Relaxed surfaces of Ba2CoMoO6 (Fm-3m)

Miller indices refer to the conventional cell with roughly a = 8.1 Å. A slab's termination, or an adsorbate's site, needn't be the most stable one. Unless it was free, the lattice is the bulk crystal's, which may come from another functional.

A (110) slab with O added as an adsorbate (12 Ba, 6 Co, 6 Mo and 37 O atoms), relaxed in r2SCAN+U with the first 16 atoms held:
61
Lattice="9.9189 0 0 3.3066 9.3712 0 0 0 24.2472" pbc="T T F"
O 9.066 1.204 6.725
O 7.454 3.487 6.727
O 5.761 5.891 6.725
O 4.149 8.173 6.727
Mo 8.249 2.337 7.805
Mo 4.949 7.026 7.805
O 6.607 1.175 7.99
O 9.916 3.515 7.995
O 3.303 5.862 7.991
O 6.61 8.201 7.995
Ba 1.511 1.08 8.057
Ba 5.084 3.611 8.061
Ba 8.126 5.762 8.058
Ba 11.699 8.292 8.061
Co 11.559 4.682 8.321
Co 8.253 9.368 8.322
O 2.651 3.316 9.2
O 9.072 1.129 9.411
O 7.463 3.454 9.368
O 5.733 5.976 9.38
O 9.168 8.016 9.424
O 4.084 8.271 9.409
O 4.158 1.224 9.568
O 10.7 5.856 9.597
Co 9.913 0.041 10.846
O 1.762 1.323 10.78
Mo 3.28 2.426 10.822
O 4.827 3.546 10.823
Ba 6.708 1.265 10.86
Ba 9.717 3.402 10.859
Co 6.571 4.715 10.903
O 8.36 5.875 10.912
Ba 3.442 6.021 10.902
Mo 9.89 7.011 10.893
O 11.431 8.066 10.879
Ba 6.447 8.183 10.863
O 2.368 3.666 11.913
O 9.081 1.096 12.167
O 9.092 8.157 12.192
O 4.111 8.365 12.174
O 3.969 1.473 12.333
O 7.336 3.413 12.363
O 5.826 6.015 12.391
O 10.642 5.962 12.448
Co 4.894 0.094 13.363
Co 11.431 4.54 13.483
O 9.655 3.514 13.596
O 3.482 6.116 13.62
O 6.537 1.197 13.707
Ba 8.11 5.827 13.707
O 6.625 8.307 13.682
Ba 11.731 8.329 13.665
Ba 1.468 1.241 13.759
Ba 4.867 3.726 13.838
Mo 8.062 2.432 13.943
Mo 5.018 7.114 13.969
O 2.368 3.669 14.681
O 8.967 1.244 14.896
O 4.19 8.347 14.936
O 7.318 3.511 15.093
O 5.796 6.047 15.116

A (110) slab with O added as an adsorbate (12 Ba, 6 Co, 6 Mo and 37 O atoms, net moment 2 μB), relaxed in r2SCAN+U with the first 16 atoms held:
61
Lattice="9.9189 0 0 3.3066 9.3712 0 0 0 24.2472" pbc="T T F"
O 9.066 1.204 6.725
O 7.454 3.487 6.727
O 5.761 5.891 6.725
O 4.149 8.173 6.727
Mo 8.249 2.337 7.805
Mo 4.949 7.026 7.805
O 6.607 1.175 7.99
O 9.916 3.515 7.995
O 3.303 5.862 7.991
O 6.61 8.201 7.995
Ba 1.511 1.08 8.057
Ba 5.084 3.611 8.061
Ba 8.126 5.762 8.058
Ba 11.699 8.292 8.061
Co 11.559 4.682 8.321
Co 8.253 9.368 8.322
O 2.628 3.302 9.208
O 9.086 1.113 9.434
O 7.474 3.433 9.368
O 5.778 5.911 9.383
O 9.201 8.041 9.434
O 4.148 8.175 9.369
O 4.109 1.197 9.574
O 10.736 5.884 9.611
O 1.684 1.313 10.803
Mo 3.252 2.414 10.828
O 4.798 3.51 10.818
Ba 6.462 8.154 10.849
Co 9.898 0.052 10.909
Ba 6.683 1.301 10.877
Ba 9.706 3.424 10.875
Co 6.563 4.713 10.904
O 8.386 5.924 10.912
Ba 3.447 6.008 10.892
Mo 9.914 7.035 10.906
O 11.482 8.127 10.896
O 2.353 3.661 11.915
O 9.12 8.18 12.202
O 4.103 8.41 12.19
O 8.957 1.21 12.311
O 3.929 1.455 12.332
O 7.318 3.486 12.335
O 5.806 6.043 12.393
O 10.663 5.987 12.445
Co 4.883 0.094 13.37
Co 11.444 4.549 13.494
O 9.685 3.534 13.608
O 3.465 6.145 13.608
O 6.502 1.213 13.728
Ba 8.108 5.79 13.71
O 6.614 8.314 13.69
Ba 11.702 8.337 13.731
Ba 1.475 1.267 13.829
Mo 8.098 2.389 13.907
Ba 4.901 3.711 13.852
Mo 5.016 7.115 13.974
O 2.391 3.687 14.692
O 4.178 8.356 14.933
O 8.949 1.273 14.982
O 7.326 3.533 15.008
O 5.78 6.046 15.126

A (110) slab with O added as an adsorbate (12 Ba, 6 Co, 6 Mo and 37 O atoms), relaxed in r2SCAN+U with the first 16 atoms held:
61
Lattice="9.9189 0 0 3.3066 9.3712 0 0 0 24.2472" pbc="T T F"
O 9.066 1.204 6.725
O 7.454 3.487 6.727
O 5.761 5.891 6.725
O 4.149 8.173 6.727
Mo 8.249 2.337 7.805
Mo 4.949 7.026 7.805
O 6.607 1.175 7.99
O 9.916 3.515 7.995
O 3.303 5.862 7.991
O 6.61 8.201 7.995
Ba 1.511 1.08 8.057
Ba 5.084 3.611 8.061
Ba 8.126 5.762 8.058
Ba 11.699 8.292 8.061
Co 11.559 4.682 8.321
Co 8.253 9.368 8.322
O 2.62 3.308 9.227
O 9.023 1.206 9.387
O 7.449 3.496 9.376
O 5.763 5.924 9.383
O 9.215 8.024 9.423
O 4.145 8.18 9.379
O 4.108 1.209 9.554
O 10.734 5.868 9.625
O 1.712 1.299 10.841
Mo 3.259 2.403 10.828
Ba 9.724 3.427 10.844
O 4.811 3.504 10.842
Ba 3.454 5.988 10.844
Co 9.907 0.035 10.897
Ba 6.701 1.282 10.858
Co 6.575 4.701 10.902
O 8.386 5.906 10.948
Mo 9.917 7.023 10.911
O 11.485 8.093 10.945
Ba 6.459 8.166 10.858
O 2.373 3.656 11.922
O 9.086 8.212 12.154
O 3.966 1.409 12.307
O 8.937 1.215 12.385
O 7.339 3.408 12.361
O 5.777 6.023 12.383
O 4.264 8.259 12.376
O 10.644 5.987 12.478
Co 4.909 0.085 13.429
Co 1.676 4.614 13.514
O 9.76 3.565 13.657
Ba 8.054 5.882 13.736
O 3.289 6.017 13.665
Ba 11.609 8.402 13.734
O 6.351 1.066 13.822
Ba 4.973 3.601 13.847
O 6.832 8.425 13.843
Ba 1.555 1.175 13.851
Mo 8.299 2.489 13.892
Mo 4.784 7.029 13.895
O 2.411 3.598 14.688
O 8.927 1.252 14.994
O 7.339 3.495 14.988
O 5.755 6.031 14.99
O 4.181 8.279 14.993

A (110) slab (12 Ba, 6 Co, 6 Mo and 36 O atoms), relaxed in r2SCAN+U with the first 16 atoms held:
60
Lattice="9.9189 0 0 3.3066 9.3712 0 0 0 24.2472" pbc="T T F"
O 9.066 1.204 6.725
O 7.454 3.487 6.727
O 5.761 5.891 6.725
O 4.149 8.173 6.727
Mo 8.249 2.337 7.805
Mo 4.949 7.026 7.805
O 6.607 1.175 7.99
O 9.916 3.515 7.995
O 3.303 5.862 7.991
O 6.61 8.201 7.995
Ba 1.511 1.08 8.057
Ba 5.084 3.611 8.061
Ba 8.126 5.762 8.058
Ba 11.699 8.292 8.061
Co 11.559 4.682 8.321
Co 8.253 9.368 8.322
O 9.058 1.213 9.377
O 7.458 3.473 9.378
O 5.753 5.9 9.377
O 4.154 8.159 9.378
O 4.065 1.269 9.48
O 2.541 3.429 9.486
O 10.677 5.955 9.478
O 9.153 8.116 9.487
Co 9.913 0.001 10.874
O 1.746 1.249 10.873
Ba 6.742 1.283 10.874
Mo 3.3 2.346 10.874
O 4.858 3.441 10.875
Ba 9.774 3.403 10.874
Co 6.606 4.687 10.874
O 8.359 5.935 10.874
Ba 3.436 5.969 10.874
Mo 9.915 7.029 10.875
Ba 6.469 8.089 10.874
O 11.471 8.127 10.875
O 4.066 1.264 12.265
O 2.542 3.424 12.268
O 10.68 5.948 12.262
O 9.157 8.108 12.271
O 9.059 1.215 12.371
O 7.459 3.476 12.371
O 5.752 5.901 12.37
O 4.153 8.161 12.371
Co 11.562 4.682 13.428
Co 8.255 9.368 13.425
Ba 1.517 1.074 13.691
Ba 5.084 3.613 13.689
Ba 8.132 5.756 13.691
Ba 11.698 8.296 13.688
O 6.611 1.173 13.757
O 9.915 3.517 13.753
O 3.304 5.859 13.756
O 6.609 8.201 13.753
Mo 8.254 2.338 13.943
Mo 4.951 7.026 13.942
O 9.072 1.207 15.023
O 7.454 3.484 15.023
O 5.765 5.89 15.021
O 4.148 8.169 15.023

A (110) slab with O2H added as an adsorbate (12 Ba, 6 Co, 1 H, 6 Mo and 38 O atoms, net moment 3 μB), relaxed in r2SCAN+U with the first 16 atoms held:
63
Lattice="9.9189 0 0 3.3066 9.3712 0 0 0 24.2472" pbc="T T F"
O 9.066 1.204 6.725
O 7.454 3.487 6.727
O 5.761 5.891 6.725
O 4.149 8.173 6.727
Mo 8.249 2.337 7.805
Mo 4.949 7.026 7.805
O 6.607 1.175 7.99
O 9.916 3.515 7.995
O 3.303 5.862 7.991
O 6.61 8.201 7.995
Ba 1.511 1.08 8.057
Ba 5.084 3.611 8.061
Ba 8.126 5.762 8.058
Ba 11.699 8.292 8.061
Co 11.559 4.682 8.321
Co 8.253 9.368 8.322
O 4.035 1.386 9.273
O 9.064 1.205 9.372
O 7.436 3.533 9.408
O 5.794 5.828 9.406
O 10.604 5.981 9.421
O 4.158 8.134 9.381
O 2.545 3.495 9.53
O 9.08 8.123 9.542
O 1.833 1.235 10.83
Mo 3.361 2.319 10.833
O 4.984 3.489 10.807
Co 6.602 4.665 10.845
O 8.249 5.865 10.846
Ba 6.773 1.287 10.875
Ba 9.772 3.423 10.853
Ba 3.455 5.89 10.85
Mo 9.874 7.013 10.88
Ba 6.455 8.045 10.876
O 11.41 8.098 10.882
Co 3.328 9.357 10.878
O 4.242 1.148 11.993
O 7.421 3.57 12.213
O 5.773 5.769 12.222
O 10.656 5.862 12.18
O 9.148 1.225 12.323
O 2.678 3.336 12.291
O 9.131 8.036 12.329
O 4.132 8.103 12.347
Co 1.667 4.612 13.363
Co 8.167 9.321 13.481
O 6.809 1.193 13.611
Ba 8.104 5.687 13.647
O 9.987 3.463 13.672
O 3.266 5.817 13.667
O 6.53 8.039 13.7
Ba 11.696 8.25 13.675
Ba 1.615 1.072 13.778
Ba 5.119 3.456 13.755
Mo 8.35 2.247 13.916
Mo 4.896 6.947 13.896
O 4.167 1.103 14.858
O 7.556 3.457 14.931
O 5.716 5.768 14.927
O 9.14 1.158 15.036
O 4.132 8.04 15.03
H 6.584 8.919 15.528
O 3.342 0.46 15.876

A (110) slab with O2H added as an adsorbate (12 Ba, 6 Co, 1 H, 6 Mo and 38 O atoms, net moment 1 μB), relaxed in r2SCAN+U with the first 16 atoms held:
63
Lattice="9.9189 0 0 3.3066 9.3712 0 0 0 24.2472" pbc="T T F"
O 9.066 1.204 6.725
O 7.454 3.487 6.727
O 5.761 5.891 6.725
O 4.149 8.173 6.727
Mo 8.249 2.337 7.805
Mo 4.949 7.026 7.805
O 6.607 1.175 7.99
O 9.916 3.515 7.995
O 3.303 5.862 7.991
O 6.61 8.201 7.995
Ba 1.511 1.08 8.057
Ba 5.084 3.611 8.061
Ba 8.126 5.762 8.058
Ba 11.699 8.292 8.061
Co 11.559 4.682 8.321
Co 8.253 9.368 8.322
O 3.998 1.373 9.273
O 9.082 1.184 9.372
O 7.479 3.469 9.378
O 5.827 5.794 9.436
O 10.635 6.014 9.425
O 4.189 8.09 9.386
O 2.495 3.485 9.553
O 9.117 8.175 9.564
O 1.788 1.206 10.84
Mo 3.33 2.304 10.846
O 4.885 3.447 10.812
Ba 9.803 3.418 10.845
Ba 6.775 1.255 10.874
Co 6.579 4.661 10.896
Ba 3.414 5.911 10.871
O 8.327 5.96 10.867
Mo 9.902 7.042 10.894
Ba 6.449 8.081 10.902
O 11.461 8.14 10.893
Co 3.324 9.361 10.891
O 4.22 1.124 11.994
O 7.398 3.641 12.188
O 10.698 5.886 12.188
O 2.637 3.302 12.322
O 5.692 5.856 12.311
O 9.129 1.28 12.365
O 4.117 8.133 12.371
O 9.185 8.073 12.365
Co 1.667 4.619 13.382
Co 8.173 9.341 13.495
O 6.802 1.262 13.62
O 9.953 3.5 13.691
Ba 8.117 5.746 13.703
O 3.254 5.808 13.725
Ba 11.706 8.26 13.695
Ba 1.621 1.05 13.802
Ba 5.085 3.457 13.84
O 6.548 8.053 13.752
Mo 4.897 6.933 13.923
Mo 8.365 2.266 13.963
O 4.168 1.124 14.879
O 7.531 3.515 14.913
O 5.713 5.789 14.994
O 4.116 8.077 15.018
O 9.124 1.193 15.108
H 6.591 8.924 15.506
O 3.364 0.452 15.897

A (110) slab with O2H added as an adsorbate (12 Ba, 6 Co, 1 H, 6 Mo and 38 O atoms, net moment 1 μB), relaxed in r2SCAN+U with the first 16 atoms held:
63
Lattice="9.9189 0 0 3.3066 9.3712 0 0 0 24.2472" pbc="T T F"
O 9.066 1.204 6.725
O 7.454 3.487 6.727
O 5.761 5.891 6.725
O 4.149 8.173 6.727
Mo 8.249 2.337 7.805
Mo 4.949 7.026 7.805
O 6.607 1.175 7.99
O 9.916 3.515 7.995
O 3.303 5.862 7.991
O 6.61 8.201 7.995
Ba 1.511 1.08 8.057
Ba 5.084 3.611 8.061
Ba 8.126 5.762 8.058
Ba 11.699 8.292 8.061
Co 11.559 4.682 8.321
Co 8.253 9.368 8.322
O 3.993 1.366 9.261
O 9.023 1.26 9.372
O 7.409 3.576 9.441
O 5.753 5.895 9.374
O 4.134 8.163 9.384
O 2.508 3.479 9.542
O 10.659 5.992 9.457
O 9.13 8.134 9.524
O 1.778 1.208 10.843
Mo 3.341 2.287 10.846
O 4.908 3.413 10.817
Ba 3.437 5.899 10.843
Ba 6.763 1.238 10.894
Ba 9.813 3.402 10.879
Co 6.61 4.646 10.899
O 8.36 5.904 10.874
Mo 9.908 7.032 10.897
Ba 6.475 8.076 10.88
O 11.468 8.131 10.894
Co 3.322 9.361 10.877
O 4.207 1.093 11.972
O 5.84 5.709 12.195
O 10.709 5.921 12.239
O 9.136 1.177 12.335
O 2.654 3.315 12.312
O 7.514 3.452 12.32
O 9.142 8.093 12.307
O 4.199 8.051 12.402
Co 1.668 4.608 13.388
Co 8.215 9.324 13.52
O 6.739 1.149 13.661
O 9.988 3.482 13.713
Ba 8.158 5.687 13.709
O 3.327 5.809 13.7
O 6.589 8.028 13.732
Ba 11.691 8.265 13.688
Ba 1.586 1.102 13.791
Ba 5.076 3.455 13.81
Mo 8.283 2.256 13.908
Mo 4.901 6.983 13.951
O 4.141 1.112 14.804
O 5.767 5.748 14.896
O 9.125 1.145 14.994
O 7.534 3.435 14.988
O 4.17 8.046 15.118
H 6.58 8.902 15.421
O 3.383 0.413 15.843

A (110) slab with O2H added as an adsorbate (12 Ba, 6 Co, 1 H, 6 Mo and 38 O atoms, net moment 1 μB), relaxed in r2SCAN+U with the first 16 atoms held:
63
Lattice="9.9189 0 0 3.3066 9.3712 0 0 0 24.2472" pbc="T T F"
O 9.066 1.204 6.725
O 7.454 3.487 6.727
O 5.761 5.891 6.725
O 4.149 8.173 6.727
Mo 8.249 2.337 7.805
Mo 4.949 7.026 7.805
O 6.607 1.175 7.99
O 9.916 3.515 7.995
O 3.303 5.862 7.991
O 6.61 8.201 7.995
Ba 1.511 1.08 8.057
Ba 5.084 3.611 8.061
Ba 8.126 5.762 8.058
Ba 11.699 8.292 8.061
Co 11.559 4.682 8.321
Co 8.253 9.368 8.322
O 3.993 1.367 9.262
O 9.027 1.258 9.371
O 7.412 3.573 9.438
O 5.751 5.893 9.371
O 10.643 6.014 9.42
O 4.135 8.161 9.385
O 2.504 3.483 9.552
O 9.109 8.162 9.57
O 1.79 1.198 10.842
Mo 3.341 2.292 10.842
O 4.911 3.405 10.814
Ba 3.434 5.898 10.848
Ba 6.777 1.249 10.901
Ba 9.814 3.403 10.879
Co 6.609 4.647 10.905
O 8.356 5.914 10.87
Mo 9.912 7.028 10.895
Ba 6.455 8.063 10.869
O 11.463 8.135 10.889
Co 3.322 9.361 10.883
O 4.214 1.096 11.989
O 5.825 5.703 12.191
O 10.73 5.888 12.186
O 9.158 1.187 12.336
O 2.661 3.304 12.313
O 7.529 3.478 12.321
O 4.173 8.041 12.407
O 9.179 8.048 12.368
Co 1.679 4.612 13.388
Co 8.159 9.317 13.496
O 6.781 1.197 13.651
O 10.001 3.497 13.712
Ba 8.145 5.693 13.707
O 3.306 5.797 13.702
O 6.531 8.013 13.729
Ba 11.686 8.288 13.694
Ba 1.586 1.101 13.789
Ba 5.084 3.441 13.827
Mo 8.307 2.282 13.921
Mo 4.877 6.979 13.965
O 4.145 1.106 14.87
O 5.749 5.741 14.9
O 9.144 1.163 15.003
O 7.554 3.459 15.001
O 4.135 8.031 15.135
H 6.555 8.94 15.56
O 3.314 0.485 15.898

A (110) slab with O2H added as an adsorbate (12 Ba, 6 Co, 1 H, 6 Mo and 38 O atoms, net moment 1 μB), relaxed in r2SCAN+U with the first 16 atoms held:
63
Lattice="9.9189 0 0 3.3066 9.3712 0 0 0 24.2472" pbc="T T F"
O 9.066 1.204 6.725
O 7.454 3.487 6.727
O 5.761 5.891 6.725
O 4.149 8.173 6.727
Mo 8.249 2.337 7.805
Mo 4.949 7.026 7.805
O 6.607 1.175 7.99
O 9.916 3.515 7.995
O 3.303 5.862 7.991
O 6.61 8.201 7.995
Ba 1.511 1.08 8.057
Ba 5.084 3.611 8.061
Ba 8.126 5.762 8.058
Ba 11.699 8.292 8.061
Co 11.559 4.682 8.321
Co 8.253 9.368 8.322
O 3.969 1.35 9.254
O 9.044 1.239 9.371
O 7.421 3.554 9.416
O 5.818 5.796 9.416
O 10.675 6.035 9.413
O 4.182 8.094 9.383
O 2.461 3.459 9.548
O 9.153 8.194 9.557
O 1.757 1.168 10.835
Mo 3.318 2.28 10.834
O 4.838 3.386 10.792
Co 6.595 4.662 10.849
Ba 6.768 1.273 10.891
Ba 9.794 3.428 10.858
Ba 3.442 5.884 10.857
O 8.401 5.98 10.851
Mo 9.935 7.052 10.884
Ba 6.468 8.054 10.877
O 11.505 8.165 10.893
Co 3.331 9.36 10.885
O 4.193 1.084 11.99
O 7.412 3.605 12.173
O 5.798 5.753 12.187
O 10.744 5.905 12.185
O 2.623 3.277 12.319
O 9.15 1.255 12.371
O 4.155 8.07 12.397
O 9.212 8.081 12.363
Co 1.68 4.613 13.374
Co 8.181 9.321 13.49
O 6.825 1.228 13.635
Ba 8.123 5.71 13.643
O 9.974 3.487 13.69
O 3.295 5.795 13.693
O 6.536 8.025 13.718
Ba 11.698 8.259 13.682
Ba 1.636 1.071 13.783
Ba 5.113 3.448 13.764
Mo 4.89 6.962 13.937
Mo 8.381 2.247 13.962
O 4.179 1.097 14.87
O 7.556 3.49 14.92
O 5.744 5.745 14.901
O 9.155 1.175 15.1
O 4.143 8.025 15.102
H 6.586 8.911 15.53
O 3.351 0.448 15.889

A (110) slab with O2H added as an adsorbate (12 Ba, 6 Co, 1 H, 6 Mo and 38 O atoms, net moment 1 μB), relaxed in r2SCAN+U with the first 16 atoms held:
63
Lattice="9.9189 0 0 3.3066 9.3712 0 0 0 24.2472" pbc="T T F"
O 9.066 1.204 6.725
O 7.454 3.487 6.727
O 5.761 5.891 6.725
O 4.149 8.173 6.727
Mo 8.249 2.337 7.805
Mo 4.949 7.026 7.805
O 6.607 1.175 7.99
O 9.916 3.515 7.995
O 3.303 5.862 7.991
O 6.61 8.201 7.995
Ba 1.511 1.08 8.057
Ba 5.084 3.611 8.061
Ba 8.126 5.762 8.058
Ba 11.699 8.292 8.061
Co 11.559 4.682 8.321
Co 8.253 9.368 8.322
O 3.961 1.358 9.244
O 9.044 1.24 9.374
O 7.423 3.548 9.416
O 5.819 5.79 9.409
O 10.679 6.034 9.41
O 4.184 8.094 9.381
O 9.155 8.187 9.544
O 2.458 3.463 9.562
O 1.748 1.17 10.841
Mo 3.314 2.275 10.835
O 4.835 3.379 10.807
Co 6.608 4.662 10.84
O 8.407 5.966 10.839
Ba 6.771 1.272 10.898
Ba 9.797 3.43 10.86
Ba 3.445 5.894 10.858
Mo 9.931 7.053 10.885
Ba 6.477 8.054 10.876
O 11.5 8.17 10.89
Co 3.329 9.359 10.885
O 4.19 1.051 11.96
O 7.425 3.603 12.178
O 5.818 5.748 12.168
O 10.743 5.898 12.186
O 2.628 3.249 12.347
O 9.2 8.074 12.343
O 9.143 1.26 12.393
O 4.127 8.078 12.39
Co 1.701 4.619 13.374
Co 8.201 9.366 13.516
Ba 8.126 5.731 13.65
O 6.494 8.051 13.648
O 6.817 1.224 13.683
Ba 5.123 3.524 13.705
O 9.975 3.491 13.709
O 3.304 5.807 13.684
Ba 11.693 8.251 13.674
Ba 1.657 1.042 13.807
Mo 4.908 7.012 13.944
Mo 8.403 2.263 13.971
O 4.126 1.214 14.928
O 7.546 3.494 14.92
O 5.754 5.782 14.898
O 9.164 1.191 15.123
O 4.13 8.062 15.1
O 5.012 0.32 15.689
H 5.823 0.857 15.732

A (110) slab with O2H added as an adsorbate (12 Ba, 6 Co, 1 H, 6 Mo and 38 O atoms, net moment 1 μB), relaxed in r2SCAN+U with the first 16 atoms held:
63
Lattice="9.9189 0 0 3.3066 9.3712 0 0 0 24.2472" pbc="T T F"
O 9.066 1.204 6.725
O 7.454 3.487 6.727
O 5.761 5.891 6.725
O 4.149 8.173 6.727
Mo 8.249 2.337 7.805
Mo 4.949 7.026 7.805
O 6.607 1.175 7.99
O 9.916 3.515 7.995
O 3.303 5.862 7.991
O 6.61 8.201 7.995
Ba 1.511 1.08 8.057
Ba 5.084 3.611 8.061
Ba 8.126 5.762 8.058
Ba 11.699 8.292 8.061
Co 11.559 4.682 8.321
Co 8.253 9.368 8.322
O 3.987 1.368 9.256
O 9.024 1.259 9.377
O 7.412 3.571 9.445
O 5.756 5.887 9.371
O 4.137 8.16 9.381
O 2.507 3.481 9.545
O 10.657 5.995 9.452
O 9.129 8.14 9.53
O 1.769 1.212 10.841
Mo 3.34 2.285 10.843
O 4.908 3.402 10.822
Ba 3.443 5.907 10.846
Ba 6.771 1.247 10.919
Ba 9.826 3.41 10.867
Co 6.619 4.648 10.893
O 8.361 5.903 10.869
Mo 9.91 7.038 10.897
Ba 6.475 8.078 10.865
O 11.464 8.134 10.895
Co 3.323 9.361 10.883
O 4.185 1.076 11.967
O 5.846 5.707 12.185
O 10.701 5.91 12.235
O 2.642 3.304 12.316
O 7.529 3.449 12.332
O 9.143 8.086 12.309
O 9.136 1.189 12.351
O 4.165 8.063 12.382
Co 1.719 4.645 13.381
Co 8.27 9.356 13.517
O 6.547 8.04 13.63
O 6.746 1.113 13.742
O 9.992 3.483 13.723
Ba 8.147 5.723 13.703
O 3.331 5.819 13.693
Ba 11.71 8.281 13.703
Ba 1.657 1.063 13.792
Ba 5.087 3.501 13.798
Mo 8.386 2.313 13.914
Mo 4.94 7.03 13.945
O 4.145 1.117 14.786
O 5.78 5.789 14.897
O 9.178 1.172 15.006
O 7.549 3.433 14.993
O 4.179 8.087 15.1
H 5.938 1.375 15.351
O 5.084 1.49 15.838

A (110) slab with O2H added as an adsorbate (12 Ba, 6 Co, 1 H, 6 Mo and 38 O atoms, net moment 1 μB), relaxed in r2SCAN+U with the first 16 atoms held:
63
Lattice="9.9189 0 0 3.3066 9.3712 0 0 0 24.2472" pbc="T T F"
O 9.066 1.204 6.725
O 7.454 3.487 6.727
O 5.761 5.891 6.725
O 4.149 8.173 6.727
Mo 8.249 2.337 7.805
Mo 4.949 7.026 7.805
O 6.607 1.175 7.99
O 9.916 3.515 7.995
O 3.303 5.862 7.991
O 6.61 8.201 7.995
Ba 1.511 1.08 8.057
Ba 5.084 3.611 8.061
Ba 8.126 5.762 8.058
Ba 11.699 8.292 8.061
Co 11.559 4.682 8.321
Co 8.253 9.368 8.322
O 3.984 1.376 9.246
O 9.033 1.252 9.376
O 7.414 3.562 9.443
O 5.76 5.879 9.367
O 10.642 6.02 9.397
O 4.145 8.151 9.384
O 2.5 3.49 9.576
O 9.115 8.163 9.566
O 1.788 1.195 10.839
Mo 3.341 2.28 10.842
O 4.912 3.393 10.829
Ba 3.443 5.904 10.844
Ba 6.789 1.247 10.915
Ba 9.823 3.401 10.88
Co 6.628 4.649 10.893
O 8.363 5.9 10.857
Mo 9.916 7.026 10.891
Ba 6.469 8.062 10.864
O 11.467 8.131 10.888
Co 3.332 9.356 10.89
O 4.218 1.054 11.96
O 5.838 5.701 12.18
O 10.739 5.859 12.167
O 7.538 3.477 12.331
O 9.169 1.192 12.361
O 2.672 3.255 12.351
O 9.186 8.026 12.352
O 4.148 8.053 12.39
Co 1.716 4.611 13.381
Co 8.207 9.341 13.514
O 6.511 8.015 13.641
O 6.803 1.181 13.711
O 10.016 3.484 13.73
Ba 8.166 5.698 13.711
O 3.323 5.794 13.684
Ba 11.71 8.265 13.688
Ba 1.648 1.046 13.838
Ba 5.126 3.492 13.753
Mo 8.373 2.287 13.937
Mo 4.92 6.999 13.951
O 4.143 1.171 14.939
O 5.77 5.756 14.894
O 9.185 1.159 15.032
O 7.575 3.446 15.01
O 4.15 8.049 15.111
H 5.905 0.834 15.585
O 5.08 0.319 15.687

A (110) slab with O2H added as an adsorbate (12 Ba, 6 Co, 1 H, 6 Mo and 38 O atoms, net moment 1 μB), relaxed in r2SCAN+U with the first 16 atoms held:
63
Lattice="9.9189 0 0 3.3066 9.3712 0 0 0 24.2472" pbc="T T F"
O 9.066 1.204 6.725
O 7.454 3.487 6.727
O 5.761 5.891 6.725
O 4.149 8.173 6.727
Mo 8.249 2.337 7.805
Mo 4.949 7.026 7.805
O 6.607 1.175 7.99
O 9.916 3.515 7.995
O 3.303 5.862 7.991
O 6.61 8.201 7.995
Ba 1.511 1.08 8.057
Ba 5.084 3.611 8.061
Ba 8.126 5.762 8.058
Ba 11.699 8.292 8.061
Co 11.559 4.682 8.321
Co 8.253 9.368 8.322
O 4.01 1.348 9.305
O 9.061 1.191 9.382
O 7.478 3.467 9.39
O 5.764 5.885 9.38
O 10.625 6.035 9.394
O 4.156 8.143 9.388
O 2.514 3.459 9.519
O 9.108 8.178 9.589
Ba 6.767 1.249 10.842
Mo 3.331 2.294 10.848
Ba 3.444 5.907 10.849
Ba 6.47 8.093 10.838
O 1.771 1.2 10.86
O 4.882 3.415 10.863
Ba 9.808 3.408 10.85
Co 6.615 4.664 10.881
O 8.355 5.931 10.913
Mo 9.91 7.032 10.9
O 11.462 8.141 10.927
Co 3.325 9.361 10.894
O 4.166 1.123 12.043
O 10.753 5.833 12.13
O 2.585 3.342 12.275
O 9.131 1.274 12.383
O 7.554 3.449 12.405
O 5.682 5.858 12.37
O 9.196 8.033 12.395
O 4.155 8.064 12.394
Co 1.68 4.631 13.438
Co 4.954 0.004 13.548
O 6.712 1.079 13.74
Ba 8.218 5.641 13.733
O 6.647 8.096 13.726
Ba 11.783 8.162 13.717
Ba 1.598 1.134 13.831
Ba 5.017 3.586 13.755
O 3.077 5.663 13.836
Mo 8.167 2.177 13.912
O 10.163 3.657 13.855
Mo 5.145 7.075 13.905
O 4.145 1.241 14.852
O 9.17 1.207 15.002
O 7.54 3.419 15.01
O 5.726 5.798 14.984
O 4.158 8.055 14.997
O 4.63 0.742 16.138
H 5.455 1.243 16.242

A (110) slab with O2H added as an adsorbate (12 Ba, 6 Co, 1 H, 6 Mo and 38 O atoms, net moment 1 μB), relaxed in r2SCAN+U with the first 16 atoms held:
63
Lattice="9.9189 0 0 3.3066 9.3712 0 0 0 24.2472" pbc="T T F"
O 9.066 1.204 6.725
O 7.454 3.487 6.727
O 5.761 5.891 6.725
O 4.149 8.173 6.727
Mo 8.249 2.337 7.805
Mo 4.949 7.026 7.805
O 6.607 1.175 7.99
O 9.916 3.515 7.995
O 3.303 5.862 7.991
O 6.61 8.201 7.995
Ba 1.511 1.08 8.057
Ba 5.084 3.611 8.061
Ba 8.126 5.762 8.058
Ba 11.699 8.292 8.061
Co 11.559 4.682 8.321
Co 8.253 9.368 8.322
O 4.005 1.354 9.291
O 9.065 1.193 9.379
O 7.478 3.467 9.389
O 5.762 5.886 9.381
O 10.626 6.035 9.395
O 4.157 8.144 9.389
O 2.512 3.464 9.526
O 9.102 8.177 9.593
Ba 6.761 1.244 10.84
Mo 3.335 2.297 10.843
Ba 6.458 8.082 10.846
O 1.775 1.202 10.859
O 4.883 3.413 10.856
Ba 9.808 3.41 10.854
Co 6.611 4.658 10.888
Ba 3.45 5.905 10.852
O 8.358 5.925 10.907
Mo 9.908 7.032 10.899
O 11.461 8.144 10.92
Co 3.324 9.363 10.893
O 4.193 1.105 12.013
O 10.762 5.846 12.131
O 2.607 3.339 12.282
O 9.114 1.273 12.373
O 7.562 3.451 12.395
O 5.696 5.844 12.386
O 9.188 8.028 12.398
O 4.165 8.071 12.402
Co 1.713 4.655 13.43
Co 8.19 9.354 13.524
O 6.658 1.111 13.695
Ba 8.206 5.636 13.721
Ba 11.764 8.177 13.709
Ba 1.553 1.16 13.821
Ba 4.997 3.538 13.822
O 3.131 5.696 13.794
O 6.633 8.061 13.819
Mo 8.119 2.171 13.897
O 10.212 3.694 13.87
Mo 5.092 7.034 13.923
O 4.112 1.19 14.866
O 9.118 1.191 14.981
O 7.546 3.437 14.991
O 5.686 5.768 15.007
O 4.127 8.031 15.018
H 6.589 9.052 15.708
O 3.292 0.627 15.936
